Relaxed structures: Pbcn W2C(111) on P4132 Nb3Al2C(100)

2 cells of W2C(111) on 2 of Nb3Al2C(100), with [10-1] along [010]; the film is strained by +3.7% and −1.3% in the plane and −0.7% along its normal. The learned potential PET-MAD placed the film on the substrate, for up to three pairs of terminations. DFT then relaxed up to 6 Å on each side of the interface, with the rest of the substrate held and the rest of the film rigid, and the same atoms of each slab alone.

The interface (28 Al, 46 C, 42 Nb and 64 W atoms), relaxed in r2SCAN+rVV10:
180
Lattice="7.0812 0 0 0 14.1625 0 0 0 38.4" pbc="T T F"
Al 2.221 2.092 7.261
Al 2.221 9.173 7.261
Nb 6.844 0.921 7.485
Nb 6.844 8.002 7.485
Nb 0.283 4.331 8.013
Nb 0.283 11.413 8.013
Al 4.853 5.972 8.07
Al 4.853 13.053 8.07
C 6.179 2.674 8.453
C 6.179 9.755 8.453
Nb 2.056 6.737 8.699
Nb 2.056 13.818 8.699
Al 3.04 4.046 8.836
Al 3.04 11.127 8.836
Nb 4.442 1.515 9.098
Nb 4.442 8.597 9.098
Nb 0.87 2.096 9.791
Nb 0.87 9.177 9.791
Al 6.597 6.569 9.89
Al 6.597 13.65 9.89
C 2.661 0.898 10.311
Nb 5.643 3.858 10.284
C 2.661 7.979 10.311
Nb 5.643 10.939 10.284
Al 1.28 4.802 10.68
Al 1.28 11.883 10.68
Nb 3.861 6.193 10.864
Nb 3.861 13.274 10.864
Nb 3.236 2.653 11.505
Nb 3.236 9.734 11.505
Al 5.806 1.268 11.676
Al 5.806 8.349 11.676
Nb 1.458 0.301 12.078
C 4.431 4.428 12.061
Nb 1.458 7.383 12.078
C 4.431 11.509 12.061
Al 0.497 3.045 12.47
Al 0.497 10.127 12.47
Nb 6.196 5.627 12.637
Nb 6.196 12.709 12.637
Nb 2.655 4.994 13.27
Nb 2.655 12.076 13.27
Al 4.039 0.498 13.452
Al 4.039 7.58 13.452
Nb 5.004 3.23 13.846
Nb 4.991 10.298 13.841
C 0.879 13.254 13.836
C 0.891 6.196 13.857
Al 2.286 2.278 14.243
Al 2.261 9.336 14.24
Nb 6.761 0.87 14.378
Nb 6.756 7.939 14.423
Nb 0.294 11.489 15.042
Nb 0.345 4.43 15.065
Al 4.815 5.801 15.246
Al 4.795 12.883 15.205
C 6.231 2.64 15.564
C 6.164 9.703 15.606
Nb 2.073 13.857 15.605
Nb 2.072 6.749 15.66
Al 3.009 11.137 15.985
Al 3.021 4.054 16.064
Nb 4.456 1.471 16.167
Nb 4.409 8.505 16.218
Nb 0.864 2.119 16.804
Nb 0.859 9.098 16.802
Al 6.573 13.67 16.93
Al 6.607 6.533 17.06
C 2.688 0.896 17.341
Nb 5.686 3.859 17.326
Nb 5.565 10.981 17.297
C 2.641 7.905 17.5
Al 1.15 11.724 17.78
Nb 3.894 13.318 17.913
Al 1.261 4.688 18.031
Nb 3.882 6.149 18.005
Nb 3.143 9.772 18.508
Nb 3.265 2.583 18.621
Al 5.878 8.457 18.711
Nb 1.321 0.241 18.845
Al 5.872 1.35 18.81
C 4.574 4.242 19.089
Nb 1.395 7.299 19.233
C 4.558 11.663 19.208
W 6.178 5.564 19.697
W 2.571 12.219 19.949
W 6.623 12.074 20.067
W 0.704 2.933 20.16
W 3.123 5.018 20.399
C 4.657 6.602 20.579
C 6.594 10.039 20.632
C 2.738 2.869 20.744
W 4.528 10.183 20.729
C 1.101 13.47 20.772
W 4.935 2.818 20.93
W 1.496 9.841 20.982
W 2.665 0.858 21.268
C 6.57 4.248 21.315
W 6.217 8.012 21.309
C 4.726 0.751 21.389
C 1.257 7.803 21.383
W 6.786 0.627 21.577
W 3.353 7.705 21.704
C 2.995 11.299 21.692
W 0.953 5.777 21.87
W 4.577 12.865 21.876
W 5.119 5.428 22.41
W 1.499 12.466 22.521
W 2.849 3.552 22.728
W 6.429 10.691 22.71
W 6.943 3.234 23.157
W 1.059 8.344 23.445
W 3.397 10.285 23.38
W 4.625 1.292 23.466
C 6.731 1.163 23.624
C 1.374 4.677 23.656
C 3.171 8.19 23.701
C 4.936 11.811 23.671
W 1.725 1.018 23.93
W 5.292 8.103 23.979
W 2.868 6.142 24.21
W 6.388 13.295 24.238
C 4.974 6.039 24.436
C 3.214 2.488 24.494
C 6.773 9.576 24.466
C 1.415 13.151 24.481
W 7.067 5.887 24.678
W 3.522 12.991 24.687
W 4.74 3.969 24.901
W 1.176 11.056 24.968
W 1.788 3.659 25.459
W 5.329 10.74 25.459
W 6.563 1.715 25.706
W 3.022 8.796 25.706
W 3.633 1.409 26.238
W 0.092 8.49 26.238
W 4.824 6.548 26.485
W 1.283 13.629 26.485
C 5.144 2.903 26.678
C 6.937 6.408 26.674
C 1.603 9.984 26.678
C 3.396 13.489 26.674
W 1.968 6.31 26.926
W 5.509 13.392 26.926
W 6.604 4.36 27.281
W 3.063 11.441 27.281
C 6.995 0.649 27.499
C 1.634 4.266 27.488
C 3.455 7.73 27.499
C 5.175 11.347 27.488
W 3.737 4.088 27.679
W 0.196 11.17 27.679
W 1.417 2.181 27.864
W 4.958 9.262 27.864
W 5.594 1.849 28.462
W 2.053 8.931 28.462
W 6.818 7.021 28.658
W 3.277 14.102 28.658
W 3.775 6.628 29.335
W 0.234 13.709 29.335
W 1.485 4.731 29.526
W 5.025 11.812 29.526
C 1.824 1.124 29.582
C 5.364 8.205 29.582
W 5.662 4.523 29.92
C 3.546 4.648 29.867
W 2.121 11.604 29.92
C 0.005 11.729 29.867
W 3.411 2.592 30.074
W 6.952 9.673 30.074
W 0.391 2.328 30.454
W 3.932 9.409 30.454
W 5.094 0.419 30.649
C 0.146 5.873 30.636
W 1.554 7.501 30.649
C 3.686 12.954 30.636
C 5.433 2.522 30.66
C 1.892 9.603 30.66
W 2.25 0.086 31.189
W 5.791 7.167 31.189

The strained slab of Pbcn W2C(111) alone (32 C and 64 W atoms), relaxed in r2SCAN+rVV10:
96
Lattice="7.0812 0 0 0 14.1625 0 0 0 25.6" pbc="T T F"
W 6.046 5.235 7.182
W 2.505 12.316 7.182
C 2.89 2.798 7.667
W 3.177 4.908 7.72
C 4.634 6.542 7.704
C 6.431 9.879 7.667
W 6.717 11.989 7.72
C 1.093 13.623 7.704
W 0.843 2.995 7.928
W 4.383 10.076 7.928
W 4.93 2.717 8.254
W 1.39 9.799 8.254
C 4.766 0.656 8.477
W 2.642 0.838 8.508
C 1.226 7.737 8.477
W 6.182 7.919 8.508
C 6.454 4.196 8.773
C 2.913 11.277 8.773
W 6.824 0.564 8.89
W 3.284 7.646 8.89
W 0.976 5.729 9.024
W 4.517 12.81 9.024
W 5.021 5.388 9.7
W 1.48 12.469 9.7
W 2.807 3.52 9.904
W 6.348 10.602 9.904
W 6.955 3.183 10.491
W 3.414 10.265 10.491
W 4.599 1.273 10.656
W 1.058 8.354 10.656
C 6.71 1.092 10.89
C 1.365 4.706 10.865
C 3.169 8.173 10.89
C 4.906 11.787 10.865
W 1.743 0.988 11.139
W 5.283 8.069 11.139
W 2.834 6.145 11.48
W 6.374 13.226 11.48
C 3.214 2.453 11.696
C 4.946 6.021 11.7
C 6.755 9.535 11.696
C 1.405 13.103 11.7
W 7.064 5.887 11.912
W 3.523 12.969 11.912
W 4.709 3.931 12.155
W 1.169 11.012 12.155
W 1.792 3.645 12.68
W 5.333 10.726 12.68
W 6.567 1.701 12.926
W 3.026 8.783 12.926
W 3.636 1.395 13.458
W 0.096 8.476 13.458
W 4.827 6.534 13.705
W 1.287 13.615 13.705
C 5.147 2.889 13.898
C 6.941 6.394 13.895
C 1.607 9.97 13.898
C 3.4 13.475 13.895
W 1.972 6.296 14.146
W 5.512 13.378 14.146
W 6.608 4.346 14.501
W 3.067 11.427 14.501
C 6.999 0.635 14.719
C 1.638 4.252 14.708
C 3.458 7.716 14.719
C 5.178 11.333 14.708
W 3.741 4.074 14.9
W 0.2 11.156 14.9
W 1.421 2.167 15.085
W 4.961 9.248 15.085
W 5.598 1.835 15.682
W 2.057 8.916 15.682
W 6.822 7.007 15.878
W 3.281 14.088 15.878
W 3.779 6.614 16.555
W 0.238 13.695 16.555
W 1.488 4.717 16.747
W 5.029 11.798 16.747
C 1.827 1.11 16.802
C 5.368 8.191 16.802
W 5.665 4.509 17.141
C 3.549 4.634 17.088
W 2.125 11.59 17.141
C 0.009 11.715 17.088
W 3.415 2.578 17.294
W 6.956 9.659 17.294
W 0.395 2.314 17.674
W 3.936 9.395 17.674
W 5.098 0.406 17.869
C 5.436 2.508 17.88
C 0.149 5.859 17.857
W 1.557 7.487 17.869
C 1.896 9.589 17.88
C 3.69 12.94 17.857
W 2.254 0.072 18.409
W 5.794 7.153 18.409

The interface (28 Al, 46 C, 42 Nb and 64 W atoms), relaxed in r2SCAN+rVV10:
180
Lattice="7.0812 0 0 0 14.1625 0 0 0 38.4" pbc="T T F"
Al 2.221 2.092 7.281
Al 2.221 9.173 7.281
Nb 6.844 0.921 7.505
Nb 6.844 8.002 7.505
Nb 0.283 4.331 8.034
Nb 0.283 11.413 8.034
Al 4.853 5.972 8.09
Al 4.853 13.053 8.09
C 6.179 2.674 8.473
C 6.179 9.755 8.473
Nb 2.056 6.737 8.719
Nb 2.056 13.818 8.719
Al 3.04 4.046 8.857
Al 3.04 11.127 8.857
Nb 4.442 1.515 9.119
Nb 4.442 8.597 9.119
Nb 0.87 2.096 9.812
Nb 0.87 9.177 9.812
Al 6.597 6.569 9.911
Al 6.597 13.65 9.911
C 2.661 0.898 10.332
Nb 5.643 3.858 10.304
C 2.661 7.979 10.332
Nb 5.643 10.939 10.304
Al 1.28 4.802 10.7
Al 1.28 11.883 10.7
Nb 3.861 6.193 10.884
Nb 3.861 13.274 10.884
Nb 3.236 2.653 11.525
Nb 3.236 9.734 11.525
Al 5.806 1.268 11.696
Al 5.806 8.349 11.696
Nb 1.458 0.301 12.098
C 4.431 4.428 12.082
Nb 1.458 7.383 12.098
C 4.431 11.509 12.082
Al 0.497 3.045 12.491
Al 0.497 10.127 12.491
Nb 6.196 5.627 12.658
Nb 6.196 12.709 12.658
Nb 2.655 4.994 13.291
Nb 2.655 12.076 13.291
Al 4.039 0.498 13.472
Al 4.039 7.58 13.472
Nb 5.003 3.225 13.851
C 0.878 6.196 13.866
Nb 4.987 10.314 13.886
C 0.896 13.261 13.865
Al 2.279 2.267 14.25
Al 2.26 9.343 14.271
Nb 6.77 0.856 14.421
Nb 6.754 7.952 14.443
Nb 0.335 4.424 15.049
Nb 0.322 11.508 15.077
Al 4.805 5.819 15.253
Al 4.802 12.884 15.26
C 6.223 2.611 15.577
C 6.185 9.693 15.624
Nb 2.068 6.745 15.651
Nb 2.088 13.85 15.662
Al 3.034 4.067 16.023
Al 2.986 11.134 16.067
Nb 4.421 1.488 16.168
Nb 4.408 8.483 16.241
Nb 0.899 2.107 16.819
Nb 0.82 9.141 16.896
Al 6.618 13.654 16.986
Al 6.53 6.594 17.088
Nb 5.658 3.912 17.204
Nb 5.532 10.918 17.284
C 2.635 0.904 17.431
C 2.619 7.891 17.401
Al 1.224 4.743 17.847
Al 1.156 11.746 17.962
Nb 3.961 13.493 17.996
Nb 3.808 6.144 18.159
Nb 3.3 2.693 18.511
Nb 3.156 9.593 18.585
Al 5.929 1.477 18.737
C 4.183 11.533 18.786
Al 5.738 8.333 18.923
Nb 1.368 0.241 19.062
C 4.791 4.309 19.09
Nb 1.359 7.328 19.118
W 6.344 5.434 19.828
W 2.765 12.189 20.117
W 1.497 3.609 20.303
W 5.171 10.632 20.365
W 0.967 10.217 20.543
W 4.585 3.281 20.864
C 4.824 1.082 21.041
C 1.335 8.167 21.135
W 3.432 8.274 21.059
C 6.613 11.756 21.149
W 6.868 1.2 21.22
C 2.992 4.638 21.226
W 2.802 0.934 21.387
W 6.326 8.025 21.537
W 1.579 6.132 21.805
W 5.135 13.248 21.751
C 6.511 5.972 21.873
C 1.265 2.422 22.001
C 3.006 13.05 21.976
C 4.83 9.484 22.053
W 4.389 5.871 22.18
W 0.851 12.96 22.157
W 6.761 3.957 22.427
W 3.327 10.975 22.501
W 2.644 3.559 23.009
W 6.283 10.667 22.989
W 1.411 8.832 23.149
W 4.892 1.724 23.249
W 0.849 1.38 23.79
W 4.401 8.45 23.812
W 6.707 6.532 23.952
W 3.173 13.595 23.971
C 6.394 2.836 24.198
C 4.599 6.356 24.191
C 2.861 9.919 24.226
C 1.053 13.456 24.189
W 2.484 6.263 24.496
W 6.026 13.313 24.452
W 4.922 4.307 24.746
W 1.378 11.409 24.778
C 4.558 0.631 24.997
C 2.804 4.194 24.995
C 1.005 7.738 24.961
C 6.356 11.276 24.994
W 0.702 4.059 25.215
W 4.264 11.131 25.223
W 3.037 2.113 25.445
W 6.581 9.185 25.438
W 5.969 1.807 25.985
W 2.429 8.889 25.985
W 4.735 6.945 26.232
W 1.195 14.026 26.232
W 0.59 6.625 26.765
W 4.131 13.707 26.765
W 2.92 4.696 27.002
W 6.46 11.777 27.002
C 2.613 1.055 27.193
C 0.819 4.577 27.244
C 6.153 8.136 27.193
C 4.359 11.659 27.244
W 5.792 4.472 27.452
W 2.251 11.553 27.452
W 1.15 2.525 27.788
W 4.691 9.606 27.788
C 6.119 2.407 27.992
C 4.298 5.885 28.006
C 2.578 9.488 27.992
C 0.758 12.966 28.006
W 4.022 2.235 28.199
W 0.481 9.316 28.199
W 6.33 0.3 28.401
W 2.789 7.381 28.401
W 2.16 0.013 28.98
W 5.701 7.094 28.98
W 1.043 5.172 29.287
W 4.584 12.254 29.287
W 3.928 4.843 29.803
W 0.388 11.925 29.803
W 6.233 2.83 30.019
W 2.692 9.911 30.019
C 2.399 6.299 30.34
C 5.94 13.38 30.34
W 2.038 2.651 30.396
C 4.147 2.834 30.378
W 5.579 9.733 30.396
C 0.607 9.915 30.378
W 4.385 0.736 30.519
W 0.844 7.818 30.519
W 0.304 0.497 30.891
W 3.845 7.579 30.891
C 0.55 4.019 31.019
C 4.09 11.1 31.019
W 6.227 5.578 31.072
W 2.686 12.659 31.072
C 2.38 0.606 31.179
C 5.921 7.687 31.179

The strained slab of Pbcn W2C(111) alone (32 C and 64 W atoms), relaxed in r2SCAN+rVV10:
96
Lattice="7.0812 0 0 0 14.1625 0 0 0 25.6" pbc="T T F"
W 6.494 4.751 7.241
W 2.953 11.833 7.24
W 1.672 3.518 7.55
W 5.213 10.6 7.55
W 4.607 3.174 8.046
W 1.067 10.255 8.046
C 4.867 1.045 8.104
C 1.326 8.126 8.104
C 3.138 4.718 8.155
C 6.679 11.799 8.155
W 6.901 1.222 8.348
W 3.36 8.302 8.349
W 2.855 0.962 8.667
W 6.395 8.044 8.667
C 6.542 5.962 8.909
W 1.634 6.133 8.861
C 3.001 13.044 8.909
W 5.175 13.215 8.861
C 1.328 2.407 9.156
C 4.868 9.488 9.155
W 4.439 5.877 9.297
W 0.898 12.958 9.297
W 6.861 3.925 9.615
W 3.321 11.006 9.615
W 2.739 3.569 10.146
W 6.279 10.65 10.146
W 4.992 1.705 10.333
W 1.451 8.786 10.333
W 0.87 1.362 10.91
W 4.41 8.443 10.91
W 6.745 6.497 11.035
W 3.204 13.578 11.035
C 4.621 6.35 11.32
C 1.08 13.431 11.32
C 6.433 2.82 11.371
C 2.892 9.902 11.371
W 2.495 6.231 11.562
W 6.036 13.312 11.562
W 4.954 4.314 11.928
W 1.413 11.395 11.928
C 4.556 0.604 12.107
C 2.842 4.182 12.135
C 1.016 7.685 12.107
C 6.383 11.263 12.135
W 0.742 4.054 12.368
W 4.283 11.135 12.368
W 3.071 2.086 12.572
W 6.612 9.167 12.572
W 5.98 1.791 13.118
W 2.439 8.872 13.118
W 4.746 6.928 13.364
W 1.205 14.009 13.364
W 0.601 6.609 13.897
W 4.142 13.69 13.897
W 2.93 4.679 14.134
W 6.471 11.761 14.134
C 2.623 1.038 14.325
C 6.164 8.12 14.325
C 0.829 4.561 14.376
C 4.37 11.642 14.376
W 5.802 4.455 14.585
W 2.261 11.537 14.585
W 1.161 2.508 14.921
W 4.702 9.589 14.921
C 6.129 2.39 15.125
C 4.309 5.869 15.139
C 2.588 9.472 15.125
C 0.768 12.95 15.139
W 4.032 2.218 15.331
W 0.492 9.299 15.331
W 6.341 0.283 15.534
W 2.8 7.365 15.534
W 5.711 7.077 16.112
W 2.171 14.159 16.112
W 1.054 5.156 16.42
W 4.595 12.237 16.42
W 3.939 4.827 16.936
W 0.398 11.908 16.936
W 6.243 2.813 17.151
W 2.703 9.895 17.151
W 2.049 2.635 17.529
C 4.158 2.817 17.51
C 2.41 6.282 17.472
W 5.589 9.716 17.529
C 0.618 9.898 17.51
C 5.951 13.364 17.472
W 4.395 0.72 17.651
W 0.855 7.801 17.651
W 0.315 0.481 18.023
W 3.855 7.562 18.023
C 0.56 4.002 18.152
W 6.237 5.561 18.204
C 4.101 11.084 18.152
W 2.696 12.643 18.204
C 2.391 0.589 18.312
C 5.931 7.67 18.312

The interface (28 Al, 46 C, 42 Nb and 64 W atoms), relaxed in r2SCAN+rVV10:
180
Lattice="7.0812 0 0 0 14.1625 0 0 0 38.4" pbc="T T F"
Nb 1.59 0.369 7.504
C 4.529 4.5 7.48
Nb 1.59 7.45 7.504
C 4.529 11.582 7.48
Al 0.4 2.97 7.642
Al 0.4 10.052 7.642
Nb 6.254 5.526 7.754
Nb 6.254 12.607 7.754
Nb 2.702 4.99 8.287
Nb 2.702 12.071 8.287
Al 4.124 0.533 8.548
Al 4.124 7.614 8.548
C 0.901 6.184 8.949
C 0.901 13.265 8.949
Nb 4.987 3.253 9.116
Nb 4.987 10.335 9.116
Al 2.28 2.288 9.411
Al 2.28 9.369 9.411
Nb 6.762 0.88 9.547
Nb 6.762 7.962 9.547
Nb 0.309 4.469 10.161
Nb 0.309 11.55 10.161
Al 4.802 5.838 10.363
Al 4.802 12.919 10.363
C 6.232 2.65 10.787
Nb 2.099 6.764 10.754
C 6.232 9.731 10.787
Nb 2.099 13.846 10.754
Al 3.041 4.067 11.143
Al 3.041 11.149 11.143
Nb 4.426 1.45 11.353
Nb 4.426 8.532 11.353
Nb 0.891 2.083 11.97
Nb 0.891 9.165 11.97
Al 6.585 6.584 12.141
Al 6.585 13.666 12.141
C 2.655 0.885 12.528
Nb 5.627 3.857 12.528
C 2.655 7.966 12.528
Nb 5.627 10.938 12.528
Al 1.272 4.813 12.915
Al 1.272 11.894 12.915
Nb 3.857 6.196 13.097
Nb 3.857 13.277 13.097
Nb 3.224 9.735 13.737
Nb 3.219 2.642 13.759
Al 5.82 1.276 13.913
Al 5.808 8.355 13.907
Nb 1.457 0.314 14.292
C 4.414 4.432 14.296
Nb 1.466 7.391 14.299
C 4.428 11.539 14.291
Al 0.522 3.045 14.709
Al 0.527 10.128 14.713
Nb 6.189 5.616 14.86
Nb 6.259 12.698 14.892
Nb 2.65 5.003 15.527
Nb 2.628 12.1 15.486
Al 4.022 0.557 15.656
Al 4.003 7.611 15.695
Nb 4.979 3.215 16.038
Nb 5.041 10.269 15.97
C 0.885 6.199 16.088
C 0.922 13.319 16.179
Nb 6.689 7.908 16.546
Nb 6.798 0.959 16.607
Al 2.293 2.302 16.566
Al 2.213 9.325 16.569
Nb 0.279 4.431 17.284
Al 4.859 13.025 17.292
Al 4.599 5.73 17.388
Nb 0.29 11.488 17.43
C 6.068 9.741 17.813
C 6.089 2.741 17.892
Nb 2.052 6.768 17.869
Al 3.388 11.147 17.874
Nb 2.137 13.687 18.029
Al 2.951 3.981 18.506
Nb 4.391 1.493 18.617
Nb 4.385 8.575 18.667
Al 6.332 6.521 18.857
Al 6.528 13.919 18.915
Nb 0.819 2.072 18.991
Nb 0.526 8.96 19.025
W 5.746 3.823 19.741
W 2.212 10.873 19.989
W 4.541 12.538 20.046
W 1.109 5.338 20.113
W 3.999 5.82 20.376
W 0.51 12.628 20.73
W 2.791 0.667 20.9
C 0.733 0.794 20.873
C 4.23 7.924 20.851
C 2.562 4.299 21.006
C 5.956 11.366 20.962
W 6.297 7.769 21.084
W 2.201 8.036 21.232
W 5.763 0.958 21.255
W 1.018 2.851 21.622
W 4.559 9.923 21.583
C 5.972 3.029 21.709
C 0.74 6.534 21.817
C 2.441 10.06 21.832
C 4.259 13.63 21.766
W 3.873 3.072 21.972
W 0.274 10.176 22.032
W 6.276 5.056 22.271
W 2.768 12.123 22.349
W 2.145 5.368 22.79
W 5.625 12.455 22.826
W 0.857 0.171 22.978
W 4.327 7.2 22.988
W 3.834 0.5 23.579
W 0.324 7.561 23.641
W 6.155 2.426 23.769
W 2.609 9.494 23.803
C 4.044 2.581 23.994
C 5.832 6.119 24.017
C 0.495 9.667 24.04
C 2.299 13.213 24.036
W 1.945 2.699 24.299
W 5.463 9.784 24.294
W 4.359 4.633 24.564
W 0.817 11.726 24.613
C 0.458 1.232 24.793
C 2.249 4.744 24.802
C 4 8.292 24.789
C 5.797 11.835 24.818
W 0.153 4.891 25.025
W 3.706 11.987 25.052
W 6.03 13.933 25.239
W 2.482 6.822 25.261
W 1.867 0.051 25.802
W 5.408 7.133 25.802
W 4.174 1.995 26.048
W 0.633 9.076 26.048
W 0.029 2.314 26.581
W 3.57 9.396 26.581
W 2.359 4.244 26.818
W 5.899 11.325 26.818
C 5.592 0.804 27.009
C 2.052 7.885 27.009
C 0.257 4.363 27.06
C 3.798 11.444 27.06
W 5.23 4.468 27.268
W 1.69 11.549 27.268
W 0.589 6.415 27.605
W 4.13 13.496 27.605
C 3.737 3.055 27.823
C 5.557 6.533 27.809
C 0.196 10.136 27.823
C 2.017 13.614 27.809
W 3.461 6.705 28.015
W 7.001 13.786 28.015
W 2.228 1.559 28.218
W 5.769 8.64 28.218
W 5.14 1.846 28.796
W 1.599 8.927 28.796
W 0.482 3.768 29.104
W 4.023 10.849 29.104
W 3.367 4.096 29.62
W 6.908 11.178 29.62
W 5.671 6.11 29.835
W 2.131 13.191 29.835
C 1.838 2.641 30.156
C 3.586 6.106 30.194
W 1.477 6.288 30.213
C 5.379 9.722 30.156
C 0.046 13.187 30.194
W 5.018 13.37 30.213
W 0.283 1.122 30.335
W 3.824 8.204 30.335
W 3.284 1.361 30.708
W 6.824 8.443 30.708
C 7.07 4.921 30.836
C 3.529 12.002 30.836
W 5.665 3.362 30.888
W 2.125 10.443 30.888
C 5.36 1.253 30.996
C 1.819 8.334 30.996
